Relaxed structures from a DFT study of gaseous MoO2(NMe2); name: (dimethylamido)dioxomolybdenum

They can include metastable forms and fragments. An ion may have rearranged or come apart. Learned potentials proposed many of the starting structures.

The neutral form of MoO2(NMe2) (2 C, 6 H, 1 Mo, 1 N and 2 O atoms, doublet), relaxed in ωB97X-D3(BJ):
12
pbc="F F F"
Mo -1.926 0.267 0.066
O -2.848 -0.891 0.88
O -2.653 1.12 -1.199
C 0.864 0.794 -0.843
N -0.018 0.09 0.08
C 0.683 -0.887 0.905
H 1.373 0.082 -1.503
H 0.294 1.493 -1.456
H 1.624 1.353 -0.286
H 1.19 -1.626 0.273
H -0.018 -1.408 1.558
H 1.436 -0.388 1.524

The cation of MoO2(NMe2) (2 C, 6 H, 1 Mo, 1 N and 2 O atoms, charge +1, singlet), relaxed in ωB97X-D3(BJ):
12
pbc="F F F"
Mo 0.388 -1.544 1.146
O 2.035 -1.706 1.044
O -0.39 -2.798 0.388
C 0.875 1.124 0.034
N -0.071 0.019 0.238
C -1.308 0.142 -0.547
H 0.407 2.053 0.367
H 1.107 1.201 -1.031
H 1.794 0.959 0.595
H -1.95 -0.726 -0.401
H -1.837 1.043 -0.229
H -1.05 0.231 -1.605

The anion of MoO2(NMe2) (2 C, 6 H, 1 Mo, 1 N and 2 O atoms, charge -1, singlet), relaxed in ωB97X-D3(BJ):
12
pbc="F F F"
Mo 1.788 0.685 0.497
O 2.536 0.144 1.951
O 2.578 1.818 -0.533
C -0.741 -0.934 0.803
N 0.012 0.004 0.005
C -0.688 0.386 -1.2
H -1.713 -0.511 1.108
H -0.186 -1.196 1.706
H -0.947 -1.863 0.244
H -1.658 0.856 -0.968
H -0.093 1.099 -1.774
H -0.888 -0.489 -1.84
